Relaxed structures from a DFT study of the coincidence interface of Mo(001) with TiN(001)

They can include metastable forms and reference structures, such as a clean host or a free molecule. Learned potentials proposed many of the starting structures, and made any amorphous part.

A periodic cell (Mo74N36Ti36), relaxed in r2SCAN with the first 26 atoms held:
146
Lattice="6.3013 6.3013 0 -6.3013 6.3013 0 -0.3913 -0.3913 23.6406" pbc="T T T"
Mo -3.197 5.208 1.02
Mo 0.102 5.204 1.026
Mo 3.368 5.472 1.035
Mo -3.201 8.507 1.026
Mo 0.114 8.519 1.034
Mo -0.127 1.976 1.109
Mo 3.435 8.358 1.081
Mo -0.047 11.84 1.081
N -2.032 6.373 22.318
Ti 0.127 2.231 22.39
Ti 2.118 4.221 22.424
Ti 0.077 6.375 22.433
Ti -2.03 8.482 22.433
Ti 2.101 8.51 22.418
Ti 0.105 10.506 22.418
Ti -2.035 4.214 22.517
N -4.114 4.291 22.505
N 0.045 4.298 22.518
N 4.235 4.281 22.524
N 2.178 6.338 22.524
Ti -4.191 6.37 22.517
Ti 4.269 6.373 22.521
N -4.107 8.45 22.518
N 0.043 8.448 22.52
N 0.029 0.05 22.631
N -2.054 2.132 22.631
Mo 1.631 3.734 2.516
Mo -1.521 6.884 2.472
Mo 1.613 6.889 2.514
Mo -1.515 10.018 2.514
Mo 1.624 10.028 2.527
Mo -1.518 3.758 2.553
Mo -4.647 6.887 2.553
Mo 4.775 6.878 2.702
Mo -3.087 5.317 4.143
Mo 0.054 5.323 4.14
Mo 3.194 5.298 4.144
Mo -3.082 8.459 4.14
Mo 0.048 8.453 4.14
Mo 0.068 2.171 4.159
Mo 3.191 8.469 4.161
Mo 0.065 11.596 4.161
Mo -1.521 3.744 5.692
Mo 1.633 3.736 5.683
Mo -4.66 6.883 5.692
Mo -1.518 6.887 5.675
Mo 1.625 6.883 5.693
Mo 4.781 6.885 5.74
Mo -1.521 10.03 5.693
Mo 1.631 10.036 5.702
Mo 0.059 2.162 7.283
Mo -3.094 5.311 7.3
Mo 0.056 5.32 7.297
Mo 3.206 5.309 7.301
Mo -3.085 8.461 7.297
Mo 0.056 8.46 7.305
Mo 3.198 8.462 7.304
Mo 0.057 11.603 7.304
Mo -1.528 3.744 8.834
Mo 1.641 3.744 8.832
Mo -4.661 6.877 8.834
Mo -1.521 6.883 8.86
Mo 1.635 6.884 8.862
Mo 4.772 6.876 8.85
Mo -1.521 10.04 8.862
Mo 1.634 10.038 8.865
Mo 0.058 2.161 10.353
Mo 0.056 8.461 10.419
Mo -3.092 5.313 10.455
Mo 3.207 5.31 10.452
Mo 0.059 5.352 10.452
Mo -3.053 8.463 10.452
Mo 3.17 8.462 10.452
Mo 0.058 11.575 10.452
Mo -1.395 3.619 11.904
Mo 1.511 3.615 11.905
Mo -4.786 7.01 11.904
Mo 4.905 7.008 11.908
Mo -1.605 6.799 12.043
Mo 1.721 6.797 12.039
Mo -1.608 10.125 12.039
Mo 1.724 10.128 12.038
Mo 0.063 8.468 13.162
Mo 0.056 2.159 13.705
Mo 0.062 5.676 13.799
Mo -2.729 8.467 13.799
Mo 2.849 8.462 13.793
Mo 0.058 11.254 13.793
Mo -2.175 4.39 14.164
Mo 2.289 4.393 14.167
Mo -4.015 6.23 14.164
Mo 4.127 6.23 14.171
Ti 0.06 8.465 15.725
N 0.058 6.35 15.993
N -2.055 8.463 15.993
N 2.171 8.461 16.008
N 0.056 10.576 16.008
Ti 0.057 0.115 16.149
Ti -1.988 2.16 16.149
N 0.054 2.158 16.058
Ti 2.099 2.163 16.152
Ti -4.204 4.2 16.174
Ti 0.059 4.202 16.152
N -2.045 4.264 16.187
N 2.161 4.264 16.196
N -4.141 6.359 16.187
Ti -1.983 6.422 16.162
Ti 2.101 6.422 16.174
N 4.257 6.36 16.199
Ti -1.983 10.506 16.174
N -4.14 4.265 18.236
Ti -2.04 4.254 18.216
N 0.056 4.275 18.244
Ti 2.152 4.256 18.234
N 4.259 4.265 18.237
Ti -4.151 6.365 18.216
N -2.045 6.36 18.207
Ti 0.061 6.39 18.214
N 2.162 6.362 18.237
Ti 4.264 6.367 18.235
N -4.13 8.461 18.244
Ti -2.015 8.466 18.214
N 0.059 8.464 18.202
Ti 2.131 8.464 18.241
Ti 0.059 10.536 18.241
N -2.054 2.161 18.257
Ti 0.058 2.161 18.293
N -6.244 6.35 18.257
Ti -4.126 4.279 20.346
N 0.066 6.365 20.347
N -2.04 8.47 20.347
Ti 0.04 0.057 20.411
Ti -2.047 2.144 20.411
N 0.057 2.16 20.359
N -2.044 4.25 20.374
Ti 0.037 4.283 20.363
N 2.158 4.261 20.353
Ti 4.26 4.288 20.362
N -4.155 6.36 20.374
Ti -2.05 6.355 20.35
Ti 2.185 6.364 20.362
N 4.263 6.366 20.393
Ti -4.122 8.442 20.363
Ti 0.045 8.45 20.369
N 2.158 8.464 20.351
N 0.059 10.562 20.351

A periodic cell (Mo73N36Ti36), relaxed in r2SCAN with the first 26 atoms held:
145
Lattice="6.3013 6.3013 0 -6.3013 6.3013 0 -0.3913 -0.3913 23.6406" pbc="T T T"
Mo -3.196 5.207 1.02
Mo 0.103 5.203 1.026
Mo 3.369 5.471 1.035
Mo -3.2 8.506 1.026
Mo 0.115 8.519 1.034
Mo -0.127 1.976 1.109
Mo 3.436 8.357 1.081
Mo -0.046 11.84 1.081
N -2.031 6.372 22.318
Ti 0.128 2.23 22.39
Ti 2.118 4.221 22.424
Ti 0.078 6.374 22.433
Ti -2.029 8.481 22.433
Ti 2.102 8.51 22.418
Ti 0.106 10.505 22.418
Ti -2.034 4.213 22.517
N -4.113 4.29 22.505
N 0.046 4.297 22.518
N 4.235 4.28 22.524
N 2.178 6.338 22.524
Ti -4.191 6.369 22.517
Ti 4.27 6.372 22.521
N -4.106 8.449 22.518
N 0.044 8.447 22.52
N 0.029 0.049 22.631
N -2.053 2.132 22.631
Mo 1.633 3.736 2.533
Mo -1.522 6.881 2.486
Mo 1.614 6.889 2.535
Mo -1.515 10.018 2.535
Mo 1.625 10.029 2.542
Mo -1.517 3.755 2.574
Mo -4.648 6.887 2.574
Mo 4.774 6.877 2.717
Mo 0.066 2.168 4.187
Mo -3.089 5.315 4.163
Mo 0.054 5.32 4.161
Mo 3.194 5.297 4.17
Mo -3.084 8.458 4.161
Mo 0.048 8.452 4.159
Mo 3.192 8.467 4.183
Mo 0.063 11.595 4.183
Mo -1.523 3.743 5.745
Mo 1.632 3.734 5.719
Mo -4.66 6.881 5.745
Mo -1.517 6.887 5.699
Mo 1.625 6.88 5.732
Mo -1.523 10.029 5.732
Mo 1.629 10.033 5.727
Mo 4.78 6.883 5.775
Mo 0.057 2.159 7.338
Mo -3.094 5.31 7.325
Mo 0.056 5.313 7.333
Mo 3.205 5.307 7.345
Mo -3.091 8.46 7.333
Mo 0.055 8.458 7.322
Mo 3.202 8.458 7.34
Mo 0.054 11.606 7.34
Mo -1.52 3.731 8.924
Mo 1.641 3.743 8.884
Mo -4.673 6.884 8.924
Mo -1.522 6.881 8.883
Mo 1.636 6.879 8.924
Mo 4.77 6.873 8.903
Mo -1.524 10.04 8.924
Mo 1.633 10.037 8.888
Mo 0.054 8.458 10.445
Mo 0.056 2.158 10.47
Mo -3.094 5.31 10.505
Mo 0.033 5.314 10.503
Mo 3.204 5.307 10.542
Mo -3.09 8.437 10.503
Mo 3.202 8.483 10.503
Mo 0.079 11.606 10.503
Mo 1.512 3.614 11.935
Mo 4.9 7.003 11.941
Mo -1.519 6.885 12.009
Mo 1.633 10.036 12.007
Mo -1.536 3.753 12.168
Mo 1.697 6.818 12.167
Mo -4.651 6.868 12.168
Mo -1.586 10.101 12.167
Mo 0.062 8.465 13.3
Mo -3.096 5.307 13.618
Mo 0.052 2.155 13.727
Mo -0.023 5.574 13.748
Mo -2.83 8.381 13.748
Mo 2.94 8.543 13.756
Mo 0.14 11.344 13.756
Mo 2.282 4.384 14.184
Mo 4.132 6.235 14.189
N 0.055 2.158 16.023
N 0.033 6.326 15.958
N -2.078 8.436 15.958
Ti 0.062 8.465 15.978
N 2.197 8.486 15.978
N 0.082 10.6 15.978
Ti -2.005 2.207 16.144
Ti 0.012 4.221 16.149
Ti -4.147 4.257 16.073
N -2.045 4.262 16.129
Ti -6.197 6.398 16.144
N -4.141 6.359 16.129
Ti -2.037 6.366 16.063
Ti 2.085 6.435 16.106
Ti -4.183 8.416 16.149
Ti -1.968 10.488 16.106
N 2.151 4.254 16.182
N 4.267 6.369 16.188
N 0.06 8.463 18.146
N -2.05 2.164 18.237
N -4.144 4.26 18.198
Ti -2.063 4.28 18.22
N 0.053 4.268 18.224
Ti 2.165 4.267 18.203
Ti -4.124 6.341 18.22
N -6.24 6.354 18.237
N -2.041 6.363 18.169
Ti 0.057 6.37 18.181
N 2.153 6.368 18.206
Ti 4.252 6.354 18.205
N -4.135 8.457 18.224
Ti -2.034 8.461 18.181
Ti 2.153 8.468 18.206
N -2.035 10.557 18.206
Ti 0.064 10.557 18.206
Ti 0.056 2.158 18.269
N 0.059 2.161 20.348
Ti 0.037 4.284 20.343
N 2.158 4.26 20.342
N 0.066 6.365 20.33
Ti -4.12 8.441 20.343
Ti 0.046 8.45 20.327
N -2.039 8.469 20.33
N 2.158 8.463 20.334
N 0.06 10.561 20.334
Ti 0.038 0.055 20.393
Ti -2.047 2.14 20.393
N -2.042 4.248 20.374
Ti -4.124 4.28 20.352
Ti 4.26 4.291 20.361
N -4.156 6.361 20.374
Ti -2.048 6.356 20.352
Ti 2.188 6.363 20.361
N 4.263 6.365 20.382

A periodic cell (Mo73N36Ti36), relaxed in r2SCAN with the first 26 atoms held:
145
Lattice="6.3013 6.3013 0 -6.3013 6.3013 0 -0.3913 -0.3913 23.6406" pbc="T T T"
Mo -3.197 5.208 1.02
Mo 0.102 5.204 1.026
Mo 3.368 5.472 1.035
Mo -3.201 8.507 1.026
Mo 0.114 8.519 1.034
Mo -0.127 1.976 1.109
Mo 3.435 8.358 1.081
Mo -0.047 11.84 1.081
N -2.032 6.373 22.318
Ti 0.127 2.231 22.39
Ti 2.118 4.221 22.424
Ti 0.077 6.375 22.433
Ti -2.03 8.482 22.433
Ti 2.101 8.51 22.418
Ti 0.105 10.506 22.418
Ti -2.035 4.214 22.517
N -4.114 4.291 22.505
N 0.045 4.298 22.518
N 4.235 4.281 22.524
N 2.177 6.338 22.524
Ti -4.191 6.37 22.517
Ti 4.269 6.373 22.521
N 0.043 8.448 22.52
N -4.107 8.45 22.518
N 0.029 0.05 22.631
N -2.054 2.132 22.631
Mo 1.631 3.735 2.528
Mo -1.521 6.884 2.481
Mo 1.612 6.889 2.523
Mo -1.515 10.017 2.523
Mo 1.622 10.027 2.535
Mo -1.518 3.757 2.564
Mo -4.648 6.887 2.564
Mo 4.775 6.879 2.712
Mo 0.067 2.17 4.174
Mo -3.089 5.316 4.165
Mo 0.053 5.32 4.156
Mo 3.194 5.298 4.165
Mo -3.084 8.458 4.156
Mo 0.048 8.453 4.16
Mo 3.192 8.468 4.177
Mo 0.063 11.596 4.177
Mo -1.522 3.743 5.718
Mo 1.631 3.735 5.709
Mo -4.662 6.882 5.718
Mo -1.518 6.886 5.695
Mo 1.624 6.882 5.714
Mo -1.523 10.029 5.714
Mo 1.629 10.034 5.723
Mo 4.78 6.884 5.764
Mo 0.057 2.161 7.305
Mo -3.095 5.31 7.347
Mo 0.055 5.32 7.326
Mo 3.204 5.307 7.348
Mo -3.085 8.459 7.326
Mo 0.054 8.459 7.35
Mo 3.195 8.461 7.332
Mo 0.056 11.6 7.332
Mo -1.534 3.746 8.871
Mo 1.644 3.747 8.868
Mo -4.659 6.871 8.871
Mo -1.518 6.887 8.895
Mo 1.629 6.887 8.897
Mo 4.766 6.869 8.885
Mo -1.518 10.034 8.897
Mo 1.627 10.032 8.901
Mo 0.056 2.159 10.377
Mo -3.095 5.31 10.542
Mo 3.205 5.309 10.539
Mo 0.056 5.361 10.483
Mo -3.043 8.461 10.483
Mo 0.054 8.459 10.516
Mo 3.156 8.461 10.483
Mo 0.056 11.561 10.483
Mo -1.401 3.619 11.923
Mo 1.513 3.616 11.923
Mo -4.786 7.004 11.923
Mo 4.899 7.002 11.927
Mo -1.55 6.855 12.1
Mo 1.659 6.855 12.098
Mo -1.55 10.064 12.098
Mo 1.661 10.066 12.097
Mo 0.052 2.155 13.712
Mo 0.06 5.715 13.817
Mo -2.69 8.465 13.817
Mo 2.792 8.462 13.823
Mo 0.057 11.197 13.823
Mo -2.187 4.395 14.161
Mo 2.298 4.401 14.161
Mo -4.009 6.218 14.161
Mo 4.119 6.223 14.169
N 0.057 6.345 15.934
N -2.059 8.462 15.934
N 0.054 2.157 16.045
Ti 0.059 8.463 15.965
N 2.174 8.46 15.952
N 0.055 10.579 15.952
Ti 0.056 0.111 16.14
Ti -1.993 2.159 16.14
Ti 2.102 2.163 16.143
Ti -4.202 4.203 16.149
Ti 0.059 4.206 16.143
Ti -1.987 6.418 16.135
Ti 2.102 6.416 16.145
Ti -1.989 10.507 16.145
N -2.046 4.261 16.181
N 2.159 4.262 16.189
N -4.144 6.359 16.181
N 4.257 6.361 16.194
N 0.058 8.463 18.129
N -2.05 2.16 18.246
N -4.143 4.262 18.227
Ti -2.045 4.258 18.206
N 0.055 4.268 18.234
Ti 2.159 4.262 18.225
N 4.26 4.262 18.227
N -6.245 6.355 18.246
Ti -4.147 6.359 18.206
N -2.043 6.362 18.198
Ti 0.06 6.372 18.18
N 2.158 6.363 18.227
Ti 4.258 6.362 18.225
N -4.137 8.46 18.234
Ti -2.033 8.465 18.18
Ti 2.147 8.461 18.204
Ti 0.056 10.552 18.204
Ti 0.055 2.159 18.29
N 2.158 4.262 20.346
N 0.065 6.364 20.331
N -2.041 8.47 20.331
Ti 0.045 8.45 20.328
N 2.157 8.463 20.335
N 0.058 10.562 20.335
Ti 0.04 0.055 20.408
Ti -2.049 2.143 20.408
N 0.057 2.16 20.354
N -2.045 4.25 20.367
Ti -4.127 4.278 20.35
Ti 0.038 4.285 20.359
Ti 4.259 4.289 20.37
N -4.155 6.36 20.367
Ti -2.052 6.352 20.351
Ti 2.186 6.362 20.37
N 4.262 6.365 20.387
Ti -4.12 8.443 20.359

A periodic cell (Mo73N36Ti36), relaxed in r2SCAN with the first 26 atoms held:
145
Lattice="6.3013 6.3013 0 -6.3013 6.3013 0 -0.3913 -0.3913 23.6406" pbc="T T T"
Mo -3.197 5.208 1.02
Mo 0.102 5.204 1.026
Mo 3.368 5.472 1.035
Mo -3.201 8.507 1.026
Mo 0.114 8.519 1.034
Mo -0.127 1.976 1.109
Mo 3.435 8.358 1.081
Mo -0.047 11.84 1.081
N -2.032 6.373 22.318
Ti 0.127 2.231 22.39
Ti 2.118 4.221 22.424
Ti 0.077 6.375 22.433
Ti -2.03 8.482 22.433
Ti 2.101 8.51 22.418
Ti 0.105 10.506 22.418
Ti -2.035 4.214 22.517
N -4.114 4.291 22.505
N 0.045 4.298 22.518
N 4.235 4.281 22.524
N 2.177 6.338 22.524
Ti -4.191 6.37 22.517
Ti 4.269 6.373 22.521
N 0.043 8.448 22.52
N -4.107 8.45 22.518
N 0.029 0.05 22.631
N -2.054 2.132 22.631
Mo 1.647 3.737 2.522
Mo -1.507 6.885 2.478
Mo 1.624 6.891 2.521
Mo -1.501 10.019 2.519
Mo 1.636 10.028 2.533
Mo -1.504 3.759 2.558
Mo -4.636 6.887 2.557
Mo 4.786 6.88 2.708
Mo -3.056 8.459 4.146
Mo 0.094 2.172 4.165
Mo -3.062 5.319 4.151
Mo 0.079 5.323 4.151
Mo 3.22 5.299 4.152
Mo 0.074 8.454 4.151
Mo 3.216 8.47 4.169
Mo 0.089 11.596 4.17
Mo -1.484 3.746 5.704
Mo 1.671 3.735 5.695
Mo -4.623 6.885 5.704
Mo -1.48 6.887 5.687
Mo 1.662 6.885 5.707
Mo -1.484 10.03 5.707
Mo 1.667 10.036 5.716
Mo 4.82 6.885 5.751
Mo 0.108 2.162 7.287
Mo -3.044 5.312 7.31
Mo 0.105 5.321 7.319
Mo 3.255 5.308 7.311
Mo -3.034 8.46 7.309
Mo 0.106 8.46 7.324
Mo 3.249 8.463 7.318
Mo 0.107 11.601 7.325
Mo -1.467 3.745 8.841
Mo 1.701 3.747 8.846
Mo -4.603 6.874 8.849
Mo -1.461 6.885 8.882
Mo 1.696 6.885 8.888
Mo 4.833 6.875 8.856
Mo -1.461 10.038 8.884
Mo 1.695 10.037 8.893
Mo 0.138 2.16 10.354
Mo 3.245 8.462 10.444
Mo -3.024 5.304 10.472
Mo 3.274 5.318 10.469
Mo 0.132 5.364 10.485
Mo -2.974 8.463 10.457
Mo 0.13 8.46 10.463
Mo 0.131 11.56 10.486
Mo -1.305 3.626 11.908
Mo 1.598 3.611 11.918
Mo -4.699 7.015 11.917
Mo 4.995 6.999 11.911
Mo -1.501 6.839 12.072
Mo 1.875 6.799 12.102
Mo -1.502 10.085 12.068
Mo 1.879 10.129 12.107
Mo 0.306 8.464 13.199
Mo 0.129 2.157 13.714
Mo 0.048 5.678 13.822
Mo -2.625 8.469 13.847
Mo 0.037 11.251 13.824
Mo -2.181 4.38 14.092
Mo 4.124 6.246 14.105
Mo 2.323 4.387 14.166
Mo -3.985 6.238 14.165
Ti 0.012 8.466 15.923
N 0.029 2.159 16.047
N 0.03 6.328 15.989
N -2.08 8.464 16
N 0.028 10.599 16.007
Ti 0.038 0.129 16.142
Ti -2.092 2.162 16.123
Ti 2.097 2.164 16.145
Ti -4.232 4.165 16.148
N -2.081 4.236 16.143
Ti 0.04 4.192 16.145
Ti -2.001 6.386 16.141
Ti 2.072 6.459 16.149
N 2.117 8.46 16.139
N 2.142 4.266 16.191
N -4.16 6.359 16.183
N 4.223 6.389 16.159
Ti -2.003 10.544 16.153
N 0.035 0.054 18.246
N -2.068 2.161 18.229
N 2.15 2.16 18.238
Ti -2.069 4.245 18.192
N -4.163 4.264 18.231
N 0.034 4.271 18.233
Ti 2.138 4.256 18.225
N 4.243 4.272 18.228
Ti -4.165 6.367 18.205
N -2.06 6.353 18.198
Ti 0.042 6.376 18.198
N 2.138 6.363 18.232
Ti 4.236 6.378 18.212
Ti -2.05 8.467 18.201
N 0.03 8.464 18.185
Ti 0.04 10.55 18.223
Ti 0.043 2.161 18.28
Ti 2.114 8.465 18.275
N 2.148 4.262 20.348
N 0.055 6.363 20.341
N -2.051 8.47 20.34
N 0.048 10.564 20.345
Ti 0.029 0.057 20.402
Ti -2.052 2.144 20.412
N 0.047 2.161 20.352
N -2.053 4.249 20.365
Ti -4.133 4.282 20.354
Ti 0.027 4.283 20.355
Ti 4.248 4.292 20.365
N -4.165 6.361 20.37
Ti -2.063 6.352 20.35
Ti 2.178 6.362 20.37
N 4.254 6.368 20.385
Ti -4.13 8.442 20.361
Ti 0.031 8.45 20.356
N 2.147 8.463 20.365

A periodic cell (Mo75N36Ti36), relaxed in r2SCAN with the first 26 atoms held:
147
Lattice="6.3013 6.3013 0 -6.3013 6.3013 0 -0.3913 -0.3913 23.6406" pbc="T T T"
Mo -3.197 5.208 1.02
Mo 0.102 5.204 1.026
Mo 3.368 5.472 1.035
Mo -3.201 8.507 1.026
Mo 0.114 8.519 1.034
Mo -0.127 1.976 1.109
Mo 3.435 8.358 1.081
Mo -0.047 11.84 1.081
N -2.032 6.373 22.318
Ti 0.127 2.231 22.39
Ti 2.118 4.221 22.424
Ti 0.077 6.375 22.433
Ti -2.03 8.482 22.433
Ti 2.101 8.51 22.418
Ti 0.105 10.506 22.418
Ti -2.035 4.214 22.517
N -4.114 4.291 22.505
N 0.045 4.298 22.518
N 4.235 4.281 22.524
N 2.177 6.338 22.524
Ti -4.191 6.37 22.517
Ti 4.269 6.373 22.521
N 0.043 8.448 22.52
N -4.107 8.45 22.518
N 0.029 0.05 22.631
N -2.054 2.132 22.631
Mo -1.52 6.898 2.445
Mo -1.518 3.773 2.53
Mo 1.635 3.75 2.492
Mo -4.643 6.902 2.53
Mo 1.612 6.904 2.49
Mo -1.514 10.028 2.489
Mo 1.622 10.042 2.503
Mo 4.775 6.89 2.678
Mo 0.068 2.2 4.125
Mo -3.086 5.345 4.107
Mo 3.19 5.324 4.108
Mo 0.053 5.352 4.109
Mo -3.081 8.487 4.105
Mo 0.047 8.48 4.108
Mo 3.188 8.498 4.123
Mo 0.066 11.622 4.122
Mo 1.63 3.775 5.64
Mo -4.659 6.927 5.643
Mo -1.516 6.927 5.625
Mo 1.622 6.924 5.642
Mo -1.522 10.069 5.641
Mo 1.63 10.074 5.649
Mo -1.521 3.785 5.65
Mo 4.777 6.929 5.691
Mo 0.057 2.216 7.22
Mo -3.093 5.365 7.226
Mo 0.054 5.365 7.237
Mo 3.2 5.362 7.228
Mo -3.084 8.513 7.233
Mo 0.053 8.508 7.244
Mo 3.193 8.515 7.238
Mo 0.057 11.66 7.222
Mo -4.664 6.956 8.749
Mo -1.528 3.807 8.769
Mo 1.638 3.809 8.764
Mo -1.512 6.943 8.785
Mo 1.621 6.944 8.786
Mo 4.77 6.955 8.765
Mo -1.519 10.112 8.762
Mo 1.628 10.112 8.764
Mo 0.058 2.271 10.283
Mo -3.109 5.364 10.335
Mo 3.217 5.366 10.334
Mo -3.005 8.572 10.349
Mo 3.116 8.572 10.344
Mo 0.056 11.687 10.288
Mo 0.056 5.41 10.372
Mo 0.052 8.557 10.352
Mo -4.541 7.237 11.746
Mo 4.648 7.241 11.75
Mo -1.395 3.703 11.899
Mo 1.511 3.704 11.898
Mo -1.684 6.734 11.936
Mo 1.785 6.754 11.929
Mo -1.568 10.236 11.943
Mo 1.676 10.225 11.946
Mo -6.249 6.045 13.028
Mo 0.035 8.182 13.065
Mo 0.058 2.391 13.817
Mo 0.072 5.828 14.04
Mo -2.508 8.549 14
Mo 2.616 8.537 14.004
Mo -2.179 4.357 14.195
Mo 2.292 4.362 14.195
Mo -3.929 6.263 14.185
Mo 4.038 6.268 14.194
Mo 0.055 10.34 14.275
Ti 0.063 8.382 16.028
Ti 0.056 0.057 16.059
N 0.055 2.135 16.09
N 0.059 6.297 16.096
N -2.069 8.433 16.109
N 2.185 8.431 16.126
Ti -1.991 2.136 16.17
Ti 2.102 2.139 16.174
Ti -4.17 4.206 16.22
N -2.037 4.238 16.241
Ti 0.059 4.185 16.186
N 2.152 4.238 16.248
N -4.146 6.339 16.209
N 4.262 6.341 16.222
Ti -2.018 6.377 16.193
Ti 2.136 6.374 16.204
Ti -2.018 10.512 16.216
N 0.057 10.531 16.302
Ti -4.166 6.34 18.24
N -2.05 6.344 18.244
Ti 0.061 6.348 18.237
N 0.059 8.431 18.232
Ti -2.036 8.453 18.238
N -2.046 2.14 18.28
Ti 0.058 2.137 18.303
N -4.138 4.246 18.289
Ti -2.039 4.237 18.261
N 0.056 4.246 18.274
Ti 2.152 4.243 18.279
N -6.244 6.348 18.261
N 2.166 6.346 18.273
Ti 4.278 6.343 18.262
N -4.139 8.44 18.266
Ti 2.151 8.447 18.265
N -2.046 10.547 18.289
Ti 0.058 10.535 18.298
Ti 0.037 0.055 20.449
Ti -2.045 2.131 20.426
N 0.057 2.149 20.367
N -2.043 4.239 20.393
Ti -4.116 4.273 20.39
Ti 0.034 4.271 20.387
N 2.156 4.251 20.37
Ti 4.256 4.287 20.405
Ti -2.054 6.342 20.37
N -4.158 6.353 20.386
N 0.066 6.354 20.359
Ti 2.192 6.353 20.396
N 4.266 6.36 20.405
Ti -4.123 8.431 20.378
Ti 0.044 8.434 20.385
N -2.041 8.461 20.362
N 2.159 8.452 20.366
N 0.058 10.555 20.38

A periodic cell (Mo75N36Ti36), relaxed in r2SCAN with the first 26 atoms held:
147
Lattice="6.3013 6.3013 0 -6.3013 6.3013 0 -0.3913 -0.3913 23.6406" pbc="T T T"
Mo -3.197 5.208 1.02
Mo 0.102 5.204 1.026
Mo 3.368 5.472 1.035
Mo -3.201 8.507 1.026
Mo 0.114 8.519 1.034
Mo -0.127 1.976 1.109
Mo 3.435 8.358 1.081
Mo -0.047 11.84 1.081
N -2.032 6.373 22.318
Ti 0.127 2.231 22.39
Ti 2.118 4.221 22.424
Ti 0.077 6.375 22.433
Ti -2.03 8.482 22.433
Ti 2.101 8.51 22.418
Ti 0.105 10.506 22.418
Ti -2.035 4.214 22.517
N -4.114 4.291 22.505
N 0.045 4.298 22.518
N 4.235 4.281 22.524
N 2.177 6.338 22.524
Ti -4.191 6.37 22.517
Ti 4.269 6.373 22.521
N 0.043 8.448 22.52
N -4.107 8.45 22.518
N 0.029 0.05 22.631
N -2.054 2.132 22.631
Mo -1.517 6.886 2.445
Mo 1.636 3.738 2.49
Mo -1.513 3.763 2.523
Mo -4.641 6.89 2.528
Mo 1.614 6.893 2.486
Mo -1.511 10.017 2.487
Mo 1.624 10.032 2.503
Mo 4.776 6.879 2.676
Mo 0.077 2.177 4.123
Mo -3.082 5.323 4.105
Mo 0.06 5.328 4.1
Mo 3.201 5.3 4.104
Mo -3.074 8.463 4.105
Mo 0.053 8.459 4.104
Mo 3.196 8.477 4.115
Mo 0.072 11.598 4.125
Mo 1.645 3.74 5.631
Mo -1.511 3.752 5.632
Mo -4.649 6.89 5.645
Mo -1.509 6.895 5.624
Mo 1.634 6.889 5.628
Mo -1.512 10.036 5.64
Mo 4.793 6.889 5.684
Mo 1.639 10.043 5.651
Mo 0.075 2.167 7.224
Mo -3.084 5.324 7.233
Mo 0.067 5.328 7.215
Mo 3.222 5.312 7.227
Mo -3.073 8.468 7.234
Mo 0.062 8.473 7.233
Mo 3.213 8.472 7.209
Mo 0.07 11.609 7.239
Mo 1.657 3.747 8.748
Mo -1.505 3.752 8.73
Mo 1.651 6.895 8.741
Mo -4.642 6.885 8.768
Mo -1.504 6.896 8.785
Mo 4.804 6.886 8.759
Mo -1.501 10.045 8.789
Mo 1.648 10.049 8.785
Mo 0.095 2.166 10.285
Mo 0.071 5.342 10.325
Mo 3.23 5.321 10.324
Mo 0.087 8.467 10.323
Mo 3.223 8.478 10.278
Mo -3.082 5.314 10.359
Mo -3.05 8.473 10.383
Mo 0.078 11.596 10.383
Mo -1.387 3.706 11.754
Mo 1.578 3.656 11.822
Mo 1.745 6.826 11.812
Mo 4.912 6.95 11.79
Mo -1.613 6.825 11.944
Mo -4.754 7.004 11.857
Mo 1.712 10.133 11.944
Mo -1.639 10.178 11.966
Mo -0.121 8.587 13.128
Mo 3.357 8.572 13.218
Mo 0.028 5.436 13.381
Mo -2.849 8.488 13.629
Mo 0.033 11.393 13.622
Mo 0.148 2.141 13.721
Mo 2.25 4.448 14.183
Mo -2.207 4.464 14.197
Mo 4.114 6.239 14.198
Mo -4.039 6.252 14.179
Mo 1.458 7.4 14.461
N -2.076 8.463 16.029
Ti 0.046 0.091 16.139
Ti -2.059 2.158 16.072
N 0.037 2.168 16.056
Ti 2.125 2.172 16.138
Ti -4.217 4.177 16.14
Ti 0.047 4.247 16.122
Ti -1.956 6.43 16.142
N 0.124 6.411 16.141
N 0.048 10.589 16.075
N 2.147 4.225 16.228
N -2.054 4.263 16.19
N -4.145 6.357 16.195
N 4.278 6.365 16.237
Ti -0.042 8.539 16.25
Ti -1.994 10.514 16.167
N 2.112 8.406 16.252
Ti 2.23 6.251 16.422
Ti -2.045 4.247 18.205
N -4.147 4.263 18.243
N 0.049 4.261 18.246
Ti -4.146 6.354 18.209
N -2.046 6.361 18.213
N -4.152 8.445 18.248
N -2.044 2.161 18.258
Ti 0.044 2.167 18.292
Ti 2.146 4.218 18.297
N 4.256 4.261 18.268
N -6.237 6.365 18.261
Ti 0.056 6.359 18.277
Ti 4.291 6.372 18.299
Ti -2.062 8.467 18.269
N 0.047 8.469 18.285
Ti 2.158 8.469 18.302
Ti 0.055 10.575 18.297
N 2.165 6.35 18.384
Ti 0.042 0.064 20.425
Ti -2.036 2.149 20.443
N 0.056 2.16 20.358
N -2.048 4.249 20.375
Ti -4.12 4.287 20.385
Ti 0.026 4.274 20.382
N 2.156 4.251 20.378
Ti 4.261 4.289 20.399
Ti -2.058 6.347 20.37
N -4.156 6.358 20.38
N 0.06 6.358 20.382
Ti 2.193 6.36 20.411
N 4.27 6.369 20.42
Ti -4.129 8.432 20.377
N -2.05 8.467 20.37
Ti 0.036 8.451 20.353
N 2.162 8.466 20.389
N 0.059 10.569 20.376
